Relaxed crystal structures

CaFeAs2 (P21/m), relaxed in r2SCAN:
{"group": "P2_1/m", "cell": {"a": 4, "b": 3.902, "c": 10.332, "beta": 88.56}, "sites": [["Fe", "2e", 0.75, 0.25, 0.0019], ["As", "2e", 0.241, 0.25, 0.1393], ["Ca", "2e", 0.7306, 0.75, 0.2736], ["As", "2e", 0.7972, 0.25, 0.5059]]}

LaFeAs2 (P21/m), relaxed in r2SCAN:
{"group": "P2_1/m", "cell": {"a": 3.965, "b": 3.929, "c": 10.835, "beta": 88.95}, "sites": [["Fe", "2e", 0.7508, 0.25, 0.0003], ["As", "2e", 0.2435, 0.25, 0.1469], ["La", "2e", 0.738, 0.75, 0.2665], ["As", "2e", 0.7947, 0.25, 0.5028]]}

BaTh2FeAs6 (P21/m), relaxed in r2SCAN:
{"group": "P2_1/m", "cell": {"a": 4.146, "b": 4.073, "c": 29.089, "beta": 88.39}, "sites": [["Fe", "2e", 0.7499, 0.25, 0.0004], ["As", "2e", 0.2408, 0.25, 0.047], ["Ba", "2e", 0.7307, 0.75, 0.1086], ["As", "2e", 0.8174, 0.25, 0.2022], ["As", "2e", 0.2001, 0.75, 0.1986], ["Th", "2e", 0.2662, 0.25, 0.2862], ["As", "2e", 0.7565, 0.75, 0.3102], ["As", "2e", 0.2489, 0.25, 0.391], ["Th", "2e", 0.7396, 0.75, 0.4139], ["As", "2e", 0.8054, 0.25, 0.5019]]}

Rb8Fe2Au7As2 (I4/mmm), relaxed in r2SCAN:
{"group": "I4/mmm", "cell": {"a": 4.044, "c": 72.386}, "sites": [["Fe", "4d", 0, 0.5, 0.25], ["As", "4e", 0, 0, 0.2315], ["Au", "2a", 0, 0, 0], ["Au", "4e", 0, 0, 0.0573], ["Au", "4e", 0, 0, 0.1146], ["Au", "4e", 0, 0, 0.1718], ["Rb", "4e", 0, 0, 0.4714], ["Rb", "4e", 0, 0, 0.4141], ["Rb", "4e", 0, 0, 0.3568], ["Rb", "4e", 0, 0, 0.2992]]}

TlBi (P4/mmm), relaxed in r2SCAN:
{"group": "P4/mmm", "cell": {"a": 3.402, "c": 5.496}, "sites": [["Tl", "1a", 0, 0, 0], ["Bi", "1d", 0.5, 0.5, 0.5]]}

Na8Fe2Bi7As2 (I4/mmm), relaxed in r2SCAN:
{"group": "I4/mmm", "cell": {"a": 3.479, "c": 81.709}, "sites": [["Fe", "4d", 0, 0.5, 0.25], ["As", "4e", 0, 0, 0.2297], ["Bi", "2a", 0, 0, 0], ["Bi", "4e", 0, 0, 0.0588], ["Bi", "4e", 0, 0, 0.1175], ["Bi", "4e", 0, 0, 0.1763], ["Na", "4e", 0, 0, 0.4706], ["Na", "4e", 0, 0, 0.4119], ["Na", "4e", 0, 0, 0.3531], ["Na", "4e", 0, 0, 0.2932]]}

Na4FeBi4As (I4/mmm), relaxed in r2SCAN:
{"group": "I4/mmm", "cell": {"a": 3.48, "c": 87.653}, "sites": [["Fe", "4d", 0, 0.5, 0.25], ["As", "4e", 0, 0, 0.2311], ["Bi", "4e", 0, 0, 0.0176], ["Bi", "4e", 0, 0, 0.0719], ["Bi", "4e", 0, 0, 0.1265], ["Bi", "4e", 0, 0, 0.1813], ["Na", "4e", 0, 0, 0.4543], ["Na", "4e", 0, 0, 0.4007], ["Na", "4e", 0, 0, 0.3461], ["Na", "4e", 0, 0, 0.2902]]}

Na4FeBi4As (I4/mmm), relaxed in PBE:
{"group": "I4/mmm", "cell": {"a": 3.493, "c": 88.475}, "sites": [["Fe", "4d", 0, 0.5, 0.25], ["As", "4e", 0, 0, 0.2318], ["Bi", "4e", 0, 0, 0.0175], ["Bi", "4e", 0, 0, 0.0721], ["Bi", "4e", 0, 0, 0.1272], ["Bi", "4e", 0, 0, 0.1822], ["Na", "4e", 0, 0, 0.4544], ["Na", "4e", 0, 0, 0.4003], ["Na", "4e", 0, 0, 0.3454], ["Na", "4e", 0, 0, 0.29]]}
